Relaxed structures: Pnnm Zr2Se(010) on P-3m1 ZrS2(0001)

1 cell of Zr2Se(010) on 4 of ZrS2(0001), with [001] along [11-20]; the film is strained by +1.7% and +0.6% in the plane and −1.0% along its normal. The learned potential PET-MAD placed the film on the substrate, for up to three pairs of terminations. DFT then relaxed up to 6 Å on each side of the interface, with the rest of the substrate held and the rest of the film rigid, and the same atoms of each slab alone.

The interface (32 S, 12 Se and 40 Zr atoms), relaxed in r2SCAN+rVV10:
84
Lattice="3.6779 0 0 0 12.7406 0 0 0 50.4" pbc="T T F"
S 1.838 1.054 6.755
S 3.677 4.239 6.755
S 1.838 7.425 6.755
S 3.677 10.61 6.755
Zr 1.835 3.173 8.194
Zr 3.674 6.358 8.194
Zr 1.835 9.543 8.194
Zr 3.674 12.728 8.194
S 0 2.119 9.627
S 1.839 5.305 9.627
S 0 8.49 9.627
S 1.839 11.675 9.627
S 1.839 1.062 12.549
S 0 4.247 12.549
S 1.839 7.432 12.549
S 0 10.617 12.549
Zr 0 0 13.99
Zr 1.839 3.185 13.99
Zr 0 6.37 13.99
Zr 1.839 9.555 13.99
S 0 2.123 15.431
S 1.839 5.309 15.431
S 0 8.494 15.431
S 1.839 11.679 15.431
S 1.839 1.062 18.406
S 0 4.247 18.406
S 1.839 7.432 18.406
S 0 10.617 18.406
Zr 0 0 19.846
Zr 1.839 3.185 19.846
Zr 0 6.37 19.846
Zr 1.839 9.555 19.846
S 0 2.123 21.287
S 1.839 5.309 21.287
S 0 8.494 21.287
S 1.839 11.679 21.287
S 3.672 10.267 24.017
S 1.835 1.461 24.179
S 1.832 7.329 24.43
S 3.672 4.348 24.64
Zr 3.674 12.527 24.892
Zr 1.833 9.488 25.715
Zr 1.833 3.284 25.958
Zr 3.671 6.625 26.032
S 1.835 11.962 26.458
S 1.832 5.392 27.422
S 3.671 8.857 27.504
S 3.67 2.446 27.917
Zr 1.832 7.499 28.787
Se 1.83 12.131 29.311
Zr 1.831 3.743 29.422
Zr 3.669 10.205 29.736
Zr 3.669 1.14 30.267
Se 3.67 5.788 30.269
Se 1.83 8.795 31.175
Zr 1.83 11.525 31.997
Zr 3.669 3.68 32.215
Se 1.83 1.623 32.313
Zr 1.831 6.283 32.326
Zr 3.669 9.133 33.212
Zr 3.668 0.33 33.951
Zr 1.831 3.177 34.772
Zr 3.67 5.77 34.793
Se 1.831 7.836 34.816
Zr 1.827 10.704 35.276
Se 1.828 0.7 35.922
Zr 3.671 8.579 36.735
Se 3.671 3.763 36.806
Zr 1.829 5.754 37.399
Zr 3.668 12.125 37.535
Se 1.83 10.131 38.124
Zr 1.832 2.222 38.2
Se 3.668 7.065 38.975
Zr 3.668 4.321 39.654
Se 3.671 1.434 40.063
Zr 3.67 9.518 40.189
Zr 1.833 12.132 40.171
Zr 1.827 6.648 41.003
Zr 1.831 2.765 41.68
Zr 3.666 12.646 42.538
Zr 1.823 10.007 42.578
Se 3.664 7.906 42.668
Zr 3.668 4.981 42.851
Se 3.668 2.387 43.692

The strained slab of Pnnm Zr2Se(010) alone (12 Se and 24 Zr atoms), relaxed in r2SCAN+rVV10:
36
Lattice="3.6779 0 0 0 12.7406 0 0 0 28" pbc="T T F"
Se 1.826 11.876 6.603
Zr 1.825 7.299 6.82
Zr 3.666 9.912 7.286
Zr 1.826 3.34 7.607
Se 3.665 5.478 7.819
Zr 3.665 0.759 7.958
Se 1.827 8.764 8.941
Zr 1.827 11.501 9.492
Se 1.826 1.592 9.864
Zr 3.666 3.611 9.974
Zr 1.827 6.249 9.968
Zr 3.666 9.186 10.907
Zr 3.664 0.339 11.553
Zr 1.828 3.206 12.431
Zr 3.667 5.799 12.452
Se 1.828 7.865 12.475
Zr 1.824 10.733 12.935
Se 1.825 0.729 13.581
Zr 3.668 8.608 14.394
Se 3.668 3.792 14.466
Zr 1.826 5.783 15.058
Zr 3.665 12.154 15.194
Se 1.827 10.16 15.783
Zr 1.829 2.251 15.859
Se 3.665 7.094 16.635
Zr 3.665 4.35 17.313
Se 3.668 1.463 17.722
Zr 3.667 9.546 17.848
Zr 1.829 12.161 17.83
Zr 1.824 6.677 18.662
Zr 1.828 2.794 19.339
Zr 1.819 10.035 20.237
Zr 3.663 12.675 20.197
Se 3.661 7.935 20.327
Zr 3.665 5.01 20.51
Se 3.665 2.416 21.351

The interface (32 S, 12 Se and 40 Zr atoms), relaxed in r2SCAN+rVV10:
84
Lattice="3.6779 0 0 0 12.7406 0 0 0 50.4" pbc="T T F"
S 1.838 1.054 6.833
S 3.677 4.239 6.833
S 1.838 7.425 6.833
S 3.677 10.61 6.833
Zr 1.835 3.173 8.271
Zr 3.674 6.358 8.271
Zr 1.835 9.543 8.271
Zr 3.674 12.728 8.271
S 0 2.119 9.705
S 1.839 5.305 9.705
S 0 8.49 9.705
S 1.839 11.675 9.705
S 1.839 1.062 12.627
S 0 4.247 12.627
S 1.839 7.432 12.627
S 0 10.617 12.627
Zr 0 0 14.068
Zr 1.839 3.185 14.068
Zr 0 6.37 14.068
Zr 1.839 9.555 14.068
S 0 2.123 15.508
S 1.839 5.309 15.508
S 0 8.494 15.508
S 1.839 11.679 15.508
S 1.839 1.062 18.483
S 0 4.247 18.483
S 1.839 7.432 18.483
S 0 10.617 18.483
Zr 0 0 19.924
Zr 1.839 3.185 19.924
Zr 0 6.37 19.924
Zr 1.839 9.555 19.924
S 0 2.123 21.365
S 1.839 5.309 21.365
S 0 8.494 21.365
S 1.839 11.679 21.365
S 1.813 7.348 24.129
S 3.652 10.776 24.208
S 1.812 1.149 24.577
S 3.65 3.956 24.709
Zr 3.652 6.255 25.507
Zr 1.813 9.614 25.464
Zr 3.65 0.031 25.928
Zr 1.81 3.024 26.306
S 3.652 8.437 26.826
S 1.81 11.494 27.342
S 1.811 5.618 27.378
S 3.649 1.819 27.831
Zr 3.648 6.946 29.023
Zr 3.648 12.225 29.183
Se 3.646 9.609 29.363
Zr 1.809 2.287 29.708
Se 3.647 4.347 30.067
Zr 1.807 9.286 31.127
Zr 1.808 5.686 31.593
Zr 1.807 0.076 32.158
Zr 3.646 2.681 32.416
Se 3.646 10.813 32.635
Zr 3.646 7.856 33.031
Se 3.647 5.111 33.583
Zr 1.806 9.961 34.399
Se 1.806 2.035 34.47
Zr 3.648 0.043 35.06
Zr 1.808 6.417 35.197
Se 3.647 8.41 35.788
Zr 3.644 3.577 35.858
Se 1.808 11.467 36.677
Zr 1.807 1.463 37.32
Se 1.806 4.325 37.784
Zr 3.647 6.393 37.8
Zr 1.807 8.992 37.828
Zr 3.648 11.95 38.681
Zr 3.644 2.984 39.353
Zr 3.648 8.61 40.242
Zr 1.808 5.98 40.273
Se 1.81 10.642 40.389
Zr 1.808 0.741 40.737
Se 1.806 3.483 41.307
Zr 3.648 11.457 42.28
Se 3.642 6.71 42.425
Zr 1.807 8.799 42.564
Zr 3.645 2.259 42.909
Zr 1.803 4.908 43.45
Se 1.807 0.321 43.615

The strained slab of Pnnm Zr2Se(010) alone (12 Se and 24 Zr atoms), relaxed in r2SCAN+rVV10:
36
Lattice="3.6779 0 0 0 12.7406 0 0 0 28" pbc="T T F"
Se 3.637 9.69 6.614
Zr 3.637 7.128 7.484
Se 3.637 4.219 7.623
Zr 1.798 2.086 7.724
Zr 3.637 12.173 7.8
Zr 1.798 9.332 8.614
Zr 1.798 5.447 9.32
Zr 3.637 2.567 10.162
Se 3.636 10.64 10.237
Zr 1.798 12.687 10.179
Zr 3.637 7.779 10.672
Se 3.638 5.047 11.335
Zr 1.797 9.918 12.14
Se 1.797 1.992 12.21
Zr 3.638 0.001 12.8
Zr 1.799 6.375 12.937
Se 3.638 8.368 13.528
Zr 3.635 3.535 13.599
Se 1.799 11.425 14.417
Zr 1.798 1.421 15.061
Se 1.797 4.283 15.524
Zr 3.638 6.351 15.54
Zr 1.798 8.949 15.569
Zr 3.639 11.908 16.421
Zr 3.635 2.942 17.094
Zr 1.799 5.937 18.013
Zr 3.639 8.567 17.983
Se 1.801 10.599 18.129
Zr 1.798 0.698 18.477
Se 1.796 3.441 19.047
Zr 3.639 11.415 20.02
Se 3.633 6.668 20.165
Zr 1.797 8.757 20.304
Zr 3.636 2.216 20.649
Zr 1.794 4.865 21.19
Se 1.798 0.278 21.355

The interface (32 S, 12 Se and 40 Zr atoms), relaxed in r2SCAN+rVV10:
84
Lattice="3.6779 0 0 0 12.7406 0 0 0 53.76" pbc="T T F"
S 1.838 1.054 7.441
S 3.677 4.239 7.441
S 1.838 7.425 7.441
S 3.677 10.61 7.441
Zr 1.835 3.173 8.879
Zr 3.674 6.358 8.879
Zr 1.835 9.543 8.879
Zr 3.674 12.728 8.879
S 0 2.119 10.313
S 1.839 5.305 10.313
S 0 8.49 10.313
S 1.839 11.675 10.313
S 1.839 1.062 13.235
S 0 4.247 13.235
S 1.839 7.432 13.235
S 0 10.617 13.235
Zr 0 0 14.676
Zr 1.839 3.185 14.676
Zr 0 6.37 14.676
Zr 1.839 9.555 14.676
S 0 2.123 16.116
S 1.839 5.309 16.116
S 0 8.494 16.116
S 1.839 11.679 16.116
S 1.839 1.062 19.091
S 0 4.247 19.091
S 1.839 7.432 19.091
S 0 10.617 19.091
Zr 0 0 20.532
Zr 1.839 3.185 20.532
Zr 0 6.37 20.532
Zr 1.839 9.555 20.532
S 0 2.123 21.973
S 1.839 5.309 21.973
S 0 8.494 21.973
S 1.839 11.679 21.973
S 1.861 1.32 24.808
S 0.021 10.452 24.808
S 1.861 7.233 25.102
S 0.023 4.2 25.218
Zr 0.023 12.728 25.911
Zr 1.86 9.43 26.31
Zr 1.862 3.195 26.652
Zr 0.022 6.292 26.668
S 1.862 11.801 27.434
S 0.021 8.568 27.914
S 0.025 1.8 28
S 1.861 5.25 28.173
Zr 1.868 0.508 29.698
Se 0.029 11.311 29.834
Zr 1.869 9.941 31.156
Se 0.031 1.901 31.51
Zr 0.031 11.959 32.487
Zr 1.87 6.894 32.756
Zr 0.031 4.319 32.855
Se 0.031 9.002 32.937
Zr 1.87 1.486 33.615
Zr 1.871 10.32 34.514
Zr 1.87 4.806 35.246
Se 0.031 2.743 35.314
Zr 0.031 7.428 35.254
Zr 0.034 12.657 35.783
Se 0.033 9.921 36.432
Zr 1.869 2.04 37.245
Se 1.868 6.855 37.316
Zr 0.032 4.863 37.906
Zr 1.871 11.237 38.043
Se 0.031 0.49 38.634
Zr 0.028 8.397 38.705
Se 1.87 3.547 39.523
Zr 1.869 6.283 40.166
Se 1.869 9.135 40.619
Zr 1.87 1.058 40.672
Zr 0.032 11.198 40.667
Zr 0.031 3.983 41.492
Zr 0.03 7.827 42.288
Zr 1.869 10.722 43.016
Zr 0.028 0.509 43.114
Se 1.87 2.608 43.115
Zr 1.87 5.518 43.474
Se 1.87 8.341 44.372
Zr 0.033 3.532 44.901
Zr 0.03 6.674 45.496
Se 1.87 4.878 46.365

The strained slab of Pnnm Zr2Se(010) alone (12 Se and 24 Zr atoms), relaxed in r2SCAN+rVV10:
36
Lattice="3.6779 0 0 0 12.7406 0 0 0 30.24" pbc="T T F"
Se 0.038 11.207 6.724
Zr 1.876 0.311 7.552
Zr 1.877 9.826 8.2
Se 0.037 1.961 8.728
Zr 0.038 11.877 9.573
Zr 1.876 6.937 9.892
Se 0.038 9.021 10.037
Zr 0.037 4.354 10.081
Zr 1.876 1.454 10.799
Zr 1.877 10.343 11.611
Zr 1.876 4.799 12.432
Zr 0.037 7.435 12.4
Se 0.037 2.748 12.474
Zr 0.039 12.655 12.926
Se 0.038 9.918 13.575
Zr 1.874 2.038 14.389
Se 1.874 6.852 14.459
Zr 0.038 4.861 15.05
Zr 1.877 11.235 15.187
Se 0.037 0.487 15.778
Zr 0.034 8.395 15.848
Se 1.876 3.544 16.666
Zr 1.875 6.281 17.31
Zr 1.875 1.056 17.816
Se 1.875 9.132 17.763
Zr 0.038 11.195 17.811
Zr 0.037 3.981 18.635
Zr 0.036 7.824 19.431
Zr 1.874 10.719 20.159
Zr 0.034 0.506 20.257
Se 1.876 2.606 20.259
Zr 1.876 5.516 20.617
Se 1.876 8.338 21.515
Zr 0.038 3.53 22.045
Zr 0.036 6.672 22.64
Se 1.876 4.876 23.508
